Relaxed structures from a DFT study of the reaction Sn* + WCl6(g) → [1 W in Sn's place, with 2 Cl adsorbed]* + SnCl4(g) at a top Sn atom (originally bonded to 5 O) on bare rutile SnO2(110)

They can include metastable forms and reference structures, such as a clean host or a free molecule. Learned potentials proposed many of the starting structures, and made any amorphous part.

A slab (Cl2O96Sn47W), relaxed in r2SCAN+rVV10 with the first 72 atoms held:
146
Lattice="11.7086 0 0 4.0184 10.9974 0 0 0 32.5" pbc="T T F"
O 7.163 0.916 6
O 9.784 2.749 6
O 12.405 4.582 6
O 3.318 6.415 6
O 5.939 8.248 6
O 8.56 10.081 6
Sn 5.852 0 7.164
Sn 8.473 1.833 7.164
Sn 11.095 3.666 7.164
Sn 13.716 5.498 7.164
Sn 4.628 7.331 7.164
Sn 7.25 9.164 7.164
O 9.682 0.104 7.285
O 4.644 1.728 7.286
O 12.303 1.937 7.285
O 7.265 3.561 7.286
O 3.216 3.77 7.285
O 9.886 5.394 7.286
O 5.837 5.603 7.285
O 12.507 7.226 7.286
O 8.458 7.436 7.285
O 3.42 9.059 7.286
O 11.079 9.269 7.285
O 6.041 10.892 7.286
Sn 11.706 0 7.57
Sn 2.619 1.833 7.57
Sn 5.24 3.666 7.57
Sn 7.861 5.498 7.57
Sn 10.482 7.331 7.57
Sn 13.104 9.164 7.57
O 7.163 0.916 8.616
O 9.784 2.749 8.616
O 12.405 4.582 8.616
O 3.318 6.415 8.616
O 5.939 8.248 8.616
O 8.56 10.08 8.616
O 11.706 0 9.556
O 2.619 1.833 9.556
O 5.24 3.666 9.556
O 7.861 5.499 9.556
O 10.482 7.332 9.556
O 13.103 9.165 9.556
Sn 7.163 0.916 10.634
Sn 9.784 2.749 10.634
Sn 12.405 4.582 10.634
Sn 3.317 6.415 10.634
Sn 5.939 8.248 10.634
Sn 8.56 10.081 10.634
O 9.226 0.756 10.745
O 5.099 1.077 10.744
O 11.847 2.589 10.745
O 7.72 2.91 10.744
O 2.76 4.421 10.745
O 10.341 4.743 10.744
O 5.381 6.254 10.745
O 12.962 6.576 10.744
O 8.002 8.087 10.745
O 3.875 8.409 10.744
O 10.623 9.92 10.745
O 6.496 10.242 10.744
Sn 1.308 0.916 10.898
Sn 3.929 2.749 10.898
Sn 6.551 4.582 10.898
Sn 9.172 6.415 10.898
Sn 11.793 8.248 10.898
Sn 14.414 10.081 10.898
O 11.706 0 12.166
O 2.619 1.833 12.166
O 5.24 3.666 12.166
O 7.861 5.498 12.166
O 10.482 7.331 12.166
O 13.104 9.164 12.166
O 7.184 0.932 12.715
O 3.307 6.408 12.709
O 5.942 8.251 12.707
O 8.556 10.079 12.708
O 9.793 2.756 12.768
O 12.388 4.57 12.759
Sn 5.855 0.002 13.953
Sn 8.482 1.84 14.039
Sn 13.71 5.495 13.997
Sn 4.629 7.333 13.957
Sn 7.249 9.165 13.98
O 4.685 1.674 14.108
Sn 11.09 3.663 14.07
O 3.164 3.822 14.145
O 5.796 5.659 14.121
O 12.538 7.161 14.144
O 8.413 7.491 14.112
O 3.458 9.003 14.122
O 11.042 9.327 14.108
O 6.077 10.832 14.112
Sn 11.707 -0.001 14.244
O 9.646 0.164 14.153
Sn 2.627 1.822 14.24
O 12.27 2.001 14.174
O 7.308 3.507 14.153
Sn 5.238 3.666 14.24
O 9.933 5.342 14.175
Sn 7.86 5.5 14.244
Sn 10.475 7.343 14.24
Sn 13.102 9.162 14.24
O 7.132 0.895 15.3
O 3.333 6.426 15.291
O 5.935 8.245 15.314
O 8.558 10.08 15.314
O 12.429 4.602 15.449
O 9.799 2.759 15.457
O 2.671 1.746 16.245
O 5.211 3.672 16.246
O 10.419 7.41 16.245
O 13.098 9.135 16.246
O 7.845 5.527 16.254
O 4.035 10.973 16.253
Sn 7.121 0.888 17.28
Sn 3.317 6.41 17.26
Sn 5.92 8.236 17.295
Sn 8.544 10.073 17.298
O 11.985 2.753 17.384
O 2.668 4.463 17.378
W 12.371 4.565 17.422
O 10.537 4.812 17.383
O 12.971 6.473 17.377
O 9.126 0.731 17.457
Sn 9.717 2.7 17.487
O 7.665 2.824 17.457
O 5.111 1.008 17.599
O 5.333 6.3 17.582
O 7.935 8.142 17.607
O 3.9 8.345 17.582
O 10.561 9.957 17.6
O 6.522 10.161 17.606
Sn 1.33 0.883 17.685
Sn 3.911 2.742 17.684
Sn 6.538 4.559 17.695
Sn 9.146 6.449 17.686
Sn 11.778 8.236 17.683
Sn 14.388 10.075 17.694
O 11.658 0.064 18.834
O 7.904 5.433 18.835
O 2.608 1.827 18.855
O 5.17 3.714 18.855
O 10.474 7.321 18.854
O 13.125 9.081 18.854
Cl 12.531 4.675 19.689
Cl 9.839 2.787 19.79

A slab (Cl2O96Sn47W), relaxed in r2SCAN+rVV10 with the first 72 atoms held:
146
Lattice="11.7086 0 0 4.0184 10.9974 0 0 0 32.5" pbc="T T F"
O 7.163 0.916 6
O 9.784 2.749 6
O 12.405 4.582 6
O 3.318 6.415 6
O 5.939 8.248 6
O 8.56 10.081 6
Sn 5.852 0 7.164
Sn 8.473 1.833 7.164
Sn 11.095 3.666 7.164
Sn 13.716 5.498 7.164
Sn 4.628 7.331 7.164
Sn 7.25 9.164 7.164
O 9.682 0.104 7.285
O 4.644 1.728 7.286
O 12.303 1.937 7.285
O 7.265 3.561 7.286
O 3.216 3.77 7.285
O 9.886 5.394 7.286
O 5.837 5.603 7.285
O 12.507 7.226 7.286
O 8.458 7.436 7.285
O 3.42 9.059 7.286
O 11.079 9.269 7.285
O 6.041 10.892 7.286
Sn 11.706 0 7.57
Sn 2.619 1.833 7.57
Sn 5.24 3.666 7.57
Sn 7.861 5.498 7.57
Sn 10.482 7.331 7.57
Sn 13.104 9.164 7.57
O 7.163 0.916 8.616
O 9.784 2.749 8.616
O 12.405 4.582 8.616
O 3.318 6.415 8.616
O 5.939 8.248 8.616
O 8.56 10.08 8.616
O 11.706 0 9.556
O 2.619 1.833 9.556
O 5.24 3.666 9.556
O 7.861 5.499 9.556
O 10.482 7.332 9.556
O 13.103 9.165 9.556
Sn 7.163 0.916 10.634
Sn 9.784 2.749 10.634
Sn 12.405 4.582 10.634
Sn 3.317 6.415 10.634
Sn 5.939 8.248 10.634
Sn 8.56 10.081 10.634
O 9.226 0.756 10.745
O 5.099 1.077 10.744
O 11.847 2.589 10.745
O 7.72 2.91 10.744
O 2.76 4.421 10.745
O 10.341 4.743 10.744
O 5.381 6.254 10.745
O 12.962 6.576 10.744
O 8.002 8.087 10.745
O 3.875 8.409 10.744
O 10.623 9.92 10.745
O 6.496 10.242 10.744
Sn 1.308 0.916 10.898
Sn 3.929 2.749 10.898
Sn 6.551 4.582 10.898
Sn 9.172 6.415 10.898
Sn 11.793 8.248 10.898
Sn 14.414 10.081 10.898
O 11.706 0 12.166
O 2.619 1.833 12.166
O 5.24 3.666 12.166
O 7.861 5.498 12.166
O 10.482 7.331 12.166
O 13.104 9.164 12.166
O 7.181 0.93 12.722
O 9.746 2.724 12.73
O 12.405 4.582 12.745
O 3.354 6.441 12.73
O 5.92 8.235 12.722
O 8.56 10.081 12.702
Sn 5.853 0.001 13.958
Sn 11.045 3.631 13.952
Sn 2.056 5.533 13.953
Sn 7.247 9.163 13.958
O 9.644 0.161 14.15
O 4.682 1.678 14.104
Sn 8.468 1.83 14.068
O 12.266 2.017 14.143
O 3.153 3.832 14.143
O 9.948 5.332 14.143
O 5.796 5.658 14.149
O 12.544 7.148 14.143
Sn 4.633 7.335 14.067
O 8.419 7.487 14.103
O 3.457 9.003 14.15
O 11.045 9.323 14.104
O 6.075 10.839 14.104
Sn 11.707 0.004 14.248
Sn 2.628 1.82 14.239
O 7.305 3.507 14.15
Sn 5.236 3.667 14.248
Sn 7.865 5.498 14.248
Sn 10.473 7.345 14.239
Sn 13.103 9.16 14.248
O 7.126 0.891 15.317
O 12.405 4.583 15.325
O 5.975 8.273 15.317
O 8.56 10.081 15.302
O 9.811 2.768 15.429
O 3.291 6.396 15.429
O 2.666 1.766 16.243
O 10.435 7.399 16.243
O 11.72 0.041 16.25
O 5.196 3.668 16.25
O 7.905 5.498 16.25
O 13.09 9.122 16.25
W 12.405 4.583 17.122
Sn 7.149 0.908 17.301
Sn 5.952 8.257 17.301
Sn 8.559 10.082 17.291
O 11.977 2.781 17.431
O 2.535 4.366 17.431
O 10.567 4.799 17.432
O 12.833 6.384 17.43
O 9.154 0.754 17.466
Sn 9.758 2.729 17.505
O 7.695 2.843 17.467
O 5.407 6.322 17.469
Sn 3.345 6.434 17.506
O 3.947 8.41 17.469
O 5.133 1.013 17.596
O 7.968 8.153 17.597
O 10.574 9.975 17.596
O 6.545 10.188 17.597
Sn 1.333 0.906 17.701
Sn 3.931 2.723 17.701
Sn 6.551 4.582 17.69
Sn 9.17 6.443 17.701
Sn 11.768 8.26 17.701
Sn 14.414 10.081 17.69
O 11.674 0.068 18.84
O 5.19 3.718 18.84
O 7.913 5.446 18.84
O 13.135 9.099 18.84
O 2.632 1.815 18.872
O 10.47 7.35 18.872
Cl 9.968 2.878 19.809
Cl 3.125 6.284 19.809

A slab (Cl2O96Sn47W), relaxed in r2SCAN+rVV10 with the first 72 atoms held:
146
Lattice="11.7086 0 0 4.0184 10.9974 0 0 0 32.5" pbc="T T F"
O 7.163 0.916 6
O 9.784 2.749 6
O 12.405 4.582 6
O 3.318 6.415 6
O 5.939 8.248 6
O 8.56 10.081 6
Sn 5.852 0 7.164
Sn 8.473 1.833 7.164
Sn 11.095 3.666 7.164
Sn 13.716 5.498 7.164
Sn 4.628 7.331 7.164
Sn 7.25 9.164 7.164
O 9.682 0.104 7.285
O 4.644 1.728 7.286
O 12.303 1.937 7.285
O 7.265 3.561 7.286
O 3.216 3.77 7.285
O 9.886 5.394 7.286
O 5.837 5.603 7.285
O 12.507 7.226 7.286
O 8.458 7.436 7.285
O 3.42 9.059 7.286
O 11.079 9.269 7.285
O 6.041 10.892 7.286
Sn 11.706 0 7.57
Sn 2.619 1.833 7.57
Sn 5.24 3.666 7.57
Sn 7.861 5.498 7.57
Sn 10.482 7.331 7.57
Sn 13.104 9.164 7.57
O 7.163 0.916 8.616
O 9.784 2.749 8.616
O 12.405 4.582 8.616
O 3.318 6.415 8.616
O 5.939 8.248 8.616
O 8.56 10.08 8.616
O 11.706 0 9.556
O 2.619 1.833 9.556
O 5.24 3.666 9.556
O 7.861 5.499 9.556
O 10.482 7.332 9.556
O 13.103 9.165 9.556
Sn 7.163 0.916 10.634
Sn 9.784 2.749 10.634
Sn 12.405 4.582 10.634
Sn 3.317 6.415 10.634
Sn 5.939 8.248 10.634
Sn 8.56 10.081 10.634
O 9.226 0.756 10.745
O 5.099 1.077 10.744
O 11.847 2.589 10.745
O 7.72 2.91 10.744
O 2.76 4.421 10.745
O 10.341 4.743 10.744
O 5.381 6.254 10.745
O 12.962 6.576 10.744
O 8.002 8.087 10.745
O 3.875 8.409 10.744
O 10.623 9.92 10.745
O 6.496 10.242 10.744
Sn 1.308 0.916 10.898
Sn 3.929 2.749 10.898
Sn 6.551 4.582 10.898
Sn 9.172 6.415 10.898
Sn 11.793 8.248 10.898
Sn 14.414 10.081 10.898
O 11.706 0 12.166
O 2.619 1.833 12.166
O 5.24 3.666 12.166
O 7.861 5.498 12.166
O 10.482 7.331 12.166
O 13.104 9.164 12.166
O 7.181 0.936 12.716
O 3.28 6.413 12.719
O 5.942 8.256 12.708
O 8.556 10.083 12.712
O 9.797 2.781 12.768
O 12.375 4.577 12.799
Sn 4.627 7.333 13.95
Sn 5.857 0.009 13.958
Sn 8.491 1.84 14.036
Sn 7.247 9.17 13.986
O 9.649 0.154 14.117
O 4.685 1.68 14.124
Sn 11.084 3.669 14.138
Sn 13.691 5.496 14.052
O 5.793 5.658 14.092
O 8.407 7.492 14.101
O 3.469 9.008 14.131
O 11.045 9.332 14.099
O 6.076 10.835 14.122
Sn 11.704 0.013 14.248
Sn 2.625 1.827 14.245
O 12.28 2.01 14.185
O 7.296 3.502 14.161
Sn 5.229 3.673 14.247
O 3.153 3.823 14.161
O 9.917 5.357 14.206
Sn 7.847 5.495 14.218
O 12.529 7.179 14.17
Sn 10.465 7.356 14.213
Sn 13.112 9.17 14.213
O 7.145 0.865 15.312
O 3.375 6.408 15.292
O 5.961 8.226 15.326
O 8.57 10.071 15.321
O 9.799 2.672 15.433
O 12.354 4.716 15.539
O 7.792 5.533 16.219
O 10.374 7.488 16.224
O 13.126 9.157 16.214
O 0.01 0.008 16.261
O 2.677 1.752 16.254
O 5.186 3.721 16.262
Sn 7.15 0.854 17.297
O 10.326 4.61 17.258
Sn 3.451 6.289 17.258
O 13.135 6.532 17.323
Sn 5.972 8.23 17.313
Sn 8.537 10.098 17.305
O 9.142 0.658 17.464
Sn 9.809 2.602 17.514
O 7.71 2.784 17.454
O 11.955 2.872 17.46
O 2.608 4.458 17.457
Sn 9.146 6.352 17.546
O 5.144 1.011 17.59
W 12.181 4.859 17.566
O 5.438 6.286 17.624
Sn 11.864 8.234 17.558
O 3.943 8.292 17.577
O 6.523 10.163 17.597
Sn 1.301 0.982 17.684
Sn 3.879 2.775 17.696
Sn 6.583 4.5 17.718
O 8.027 8.133 17.694
O 10.556 9.888 17.694
Sn 14.447 10.033 17.704
O 11.02 6.555 18.433
O 11.675 0.076 18.835
O 7.954 5.44 18.818
O 13.128 9.043 18.832
O 2.655 1.774 18.879
O 5.176 3.715 18.866
Cl 9.756 2.673 19.848
Cl 12.581 4.576 19.77

A slab (Cl2O96Sn47W), relaxed in r2SCAN+rVV10 with the first 72 atoms held:
146
Lattice="11.7086 0 0 4.0184 10.9974 0 0 0 32.5" pbc="T T F"
O 7.163 0.916 6
O 9.784 2.749 6
O 12.405 4.582 6
O 3.318 6.415 6
O 5.939 8.248 6
O 8.56 10.081 6
Sn 5.852 0 7.164
Sn 8.473 1.833 7.164
Sn 11.095 3.666 7.164
Sn 13.716 5.498 7.164
Sn 4.628 7.331 7.164
Sn 7.25 9.164 7.164
O 9.682 0.104 7.285
O 4.644 1.728 7.286
O 12.303 1.937 7.285
O 7.265 3.561 7.286
O 3.216 3.77 7.285
O 9.886 5.394 7.286
O 5.837 5.603 7.285
O 12.507 7.226 7.286
O 8.458 7.436 7.285
O 3.42 9.059 7.286
O 11.079 9.269 7.285
O 6.041 10.892 7.286
Sn 11.706 0 7.57
Sn 2.619 1.833 7.57
Sn 5.24 3.666 7.57
Sn 7.861 5.498 7.57
Sn 10.482 7.331 7.57
Sn 13.104 9.164 7.57
O 7.163 0.916 8.616
O 9.784 2.749 8.616
O 12.405 4.582 8.616
O 3.318 6.415 8.616
O 5.939 8.248 8.616
O 8.56 10.08 8.616
O 11.706 0 9.556
O 2.619 1.833 9.556
O 5.24 3.666 9.556
O 7.861 5.499 9.556
O 10.482 7.332 9.556
O 13.103 9.165 9.556
Sn 7.163 0.916 10.634
Sn 9.784 2.749 10.634
Sn 12.405 4.582 10.634
Sn 3.317 6.415 10.634
Sn 5.939 8.248 10.634
Sn 8.56 10.081 10.634
O 9.226 0.756 10.745
O 5.099 1.077 10.744
O 11.847 2.589 10.745
O 7.72 2.91 10.744
O 2.76 4.421 10.745
O 10.341 4.743 10.744
O 5.381 6.254 10.745
O 12.962 6.576 10.744
O 8.002 8.087 10.745
O 3.875 8.409 10.744
O 10.623 9.92 10.745
O 6.496 10.242 10.744
Sn 1.308 0.916 10.898
Sn 3.929 2.749 10.898
Sn 6.551 4.582 10.898
Sn 9.172 6.415 10.898
Sn 11.793 8.248 10.898
Sn 14.414 10.081 10.898
O 11.706 0 12.166
O 2.619 1.833 12.166
O 5.24 3.666 12.166
O 7.861 5.498 12.166
O 10.482 7.331 12.166
O 13.104 9.164 12.166
O 7.159 0.915 12.745
O 9.721 2.706 12.7
O 12.422 4.595 12.735
O 3.353 6.441 12.742
O 5.923 8.237 12.714
O 8.588 10.101 12.713
Sn 11.046 3.632 13.866
Sn 7.259 9.171 13.933
Sn 2.056 5.533 13.966
Sn 5.869 0.012 14.053
O 9.648 0.156 14.147
O 4.677 1.686 14.131
Sn 8.435 1.806 14.072
O 12.263 2.023 14.119
O 7.301 3.513 14.147
O 3.148 3.839 14.148
O 9.952 5.327 14.119
O 12.548 7.141 14.149
Sn 4.642 7.342 14.06
O 8.42 7.484 14.095
O 11.05 9.316 14.13
O 6.072 10.842 14.096
Sn 11.709 0.006 14.246
Sn 2.624 1.82 14.239
Sn 7.867 5.499 14.246
O 5.794 5.664 14.151
Sn 10.472 7.341 14.239
O 3.462 8.999 14.151
Sn 5.237 3.668 14.253
Sn 13.105 9.162 14.253
O 9.828 2.78 15.295
O 5.981 8.278 15.306
O 8.533 10.062 15.296
O 7.156 0.912 15.428
O 12.38 4.566 15.351
O 3.285 6.392 15.456
O 0.03 0.04 16.249
O 2.61 1.809 16.242
O 7.91 5.516 16.249
O 10.457 7.33 16.242
O 5.187 3.707 16.254
O 13.123 9.101 16.254
W 12.413 4.59 17.143
Sn 9.784 2.748 17.276
Sn 5.975 8.274 17.29
Sn 8.566 10.087 17.282
O 9.26 0.823 17.432
O 7.796 2.92 17.433
O 5.102 1.012 17.456
O 11.865 2.753 17.542
O 2.474 4.298 17.456
O 10.502 4.703 17.543
O 5.426 6.339 17.491
O 12.753 6.352 17.454
Sn 3.383 6.462 17.495
O 3.969 8.423 17.49
O 10.563 9.946 17.456
Sn 7.176 0.926 17.556
O 7.98 8.154 17.594
O 6.55 10.197 17.593
Sn 1.332 0.913 17.709
Sn 3.958 2.689 17.696
Sn 6.571 4.591 17.692
Sn 9.176 6.441 17.71
Sn 11.745 8.297 17.696
Sn 14.429 10.097 17.692
O 5.192 3.73 18.823
O 13.147 9.097 18.823
O 11.687 0.067 18.86
O 2.634 1.824 18.874
O 7.918 5.459 18.86
O 10.48 7.349 18.874
Cl 3.037 6.219 19.763
Cl 7.207 0.946 19.894

A slab (Cl2O96Sn47W), relaxed in r2SCAN+rVV10 with the first 72 atoms held:
146
Lattice="11.7086 0 0 4.0184 10.9974 0 0 0 32.5" pbc="T T F"
O 7.163 0.916 6
O 9.784 2.749 6
O 12.405 4.582 6
O 3.318 6.415 6
O 5.939 8.248 6
O 8.56 10.081 6
Sn 5.852 0 7.164
Sn 8.473 1.833 7.164
Sn 11.095 3.666 7.164
Sn 13.716 5.498 7.164
Sn 4.628 7.331 7.164
Sn 7.25 9.164 7.164
O 9.682 0.104 7.285
O 4.644 1.728 7.286
O 12.303 1.937 7.285
O 7.265 3.561 7.286
O 3.216 3.77 7.285
O 9.886 5.394 7.286
O 5.837 5.603 7.285
O 12.507 7.226 7.286
O 8.458 7.436 7.285
O 3.42 9.059 7.286
O 11.079 9.269 7.285
O 6.041 10.892 7.286
Sn 11.706 0 7.57
Sn 2.619 1.833 7.57
Sn 5.24 3.666 7.57
Sn 7.861 5.498 7.57
Sn 10.482 7.331 7.57
Sn 13.104 9.164 7.57
O 7.163 0.916 8.616
O 9.784 2.749 8.616
O 12.405 4.582 8.616
O 3.318 6.415 8.616
O 5.939 8.248 8.616
O 8.56 10.08 8.616
O 11.706 0 9.556
O 2.619 1.833 9.556
O 5.24 3.666 9.556
O 7.861 5.499 9.556
O 10.482 7.332 9.556
O 13.103 9.165 9.556
Sn 7.163 0.916 10.634
Sn 9.784 2.749 10.634
Sn 12.405 4.582 10.634
Sn 3.317 6.415 10.634
Sn 5.939 8.248 10.634
Sn 8.56 10.081 10.634
O 9.226 0.756 10.745
O 5.099 1.077 10.744
O 11.847 2.589 10.745
O 7.72 2.91 10.744
O 2.76 4.421 10.745
O 10.341 4.743 10.744
O 5.381 6.254 10.745
O 12.962 6.576 10.744
O 8.002 8.087 10.745
O 3.875 8.409 10.744
O 10.623 9.92 10.745
O 6.496 10.242 10.744
Sn 1.308 0.916 10.898
Sn 3.929 2.749 10.898
Sn 6.551 4.582 10.898
Sn 9.172 6.415 10.898
Sn 11.793 8.248 10.898
Sn 14.414 10.081 10.898
O 11.706 0 12.166
O 2.619 1.833 12.166
O 5.24 3.666 12.166
O 7.861 5.498 12.166
O 10.482 7.331 12.166
O 13.104 9.164 12.166
O 7.196 0.919 12.719
O 12.377 4.579 12.738
O 3.281 6.405 12.721
O 5.951 8.235 12.712
O 8.567 10.065 12.712
O 9.806 2.782 12.777
Sn 5.86 0.005 13.957
Sn 8.498 1.851 14.037
Sn 13.681 5.471 14.034
Sn 4.617 7.323 13.954
Sn 7.248 9.163 13.983
O 9.653 0.164 14.149
O 4.687 1.666 14.112
O 7.297 3.504 14.142
Sn 11.117 3.68 14.122
O 3.179 3.813 14.136
O 5.79 5.655 14.116
O 3.465 9.006 14.112
O 6.085 10.827 14.116
Sn 0.005 -0.001 14.243
Sn 2.623 1.827 14.24
O 12.274 1.981 14.167
Sn 5.233 3.66 14.238
O 9.918 5.363 14.207
Sn 7.851 5.492 14.216
O 12.528 7.182 14.177
O 8.425 7.495 14.167
Sn 13.113 9.17 14.215
O 11.037 9.318 14.163
Sn 10.483 7.335 14.254
O 7.141 0.895 15.305
O 3.327 6.433 15.301
O 5.934 8.239 15.319
O 8.562 10.08 15.316
O 9.773 2.763 15.45
O 12.435 4.597 15.41
O 7.787 5.498 16.22
O 13.156 9.169 16.221
O 2.688 1.734 16.25
O 5.198 3.661 16.253
O 4.06 10.958 16.259
O 10.431 7.416 16.356
Sn 7.144 0.895 17.285
Sn 3.292 6.437 17.265
Sn 5.928 8.228 17.299
Sn 8.553 10.068 17.291
O 11.908 2.706 17.357
O 2.669 4.494 17.422
O 10.506 4.827 17.378
O 12.958 6.511 17.449
O 9.146 0.753 17.468
Sn 9.736 2.744 17.495
O 7.663 2.834 17.466
O 5.13 0.991 17.626
W 12.406 4.504 17.638
O 5.318 6.298 17.589
Sn 9.093 6.346 17.564
O 7.971 8.113 17.588
Sn 11.887 8.288 17.58
O 3.908 8.362 17.598
O 10.583 9.934 17.59
O 6.542 10.151 17.634
Sn 1.328 0.902 17.682
Sn 3.91 2.737 17.684
Sn 6.498 4.539 17.705
Sn 14.431 10.118 17.709
O 7.871 5.451 18.814
O 13.129 9.135 18.843
O 11.705 0.055 18.864
O 2.578 1.877 18.855
O 5.16 3.687 18.877
O 12.427 4.575 19.324
Cl 10.473 7.324 19.425
Cl 9.832 2.822 19.812
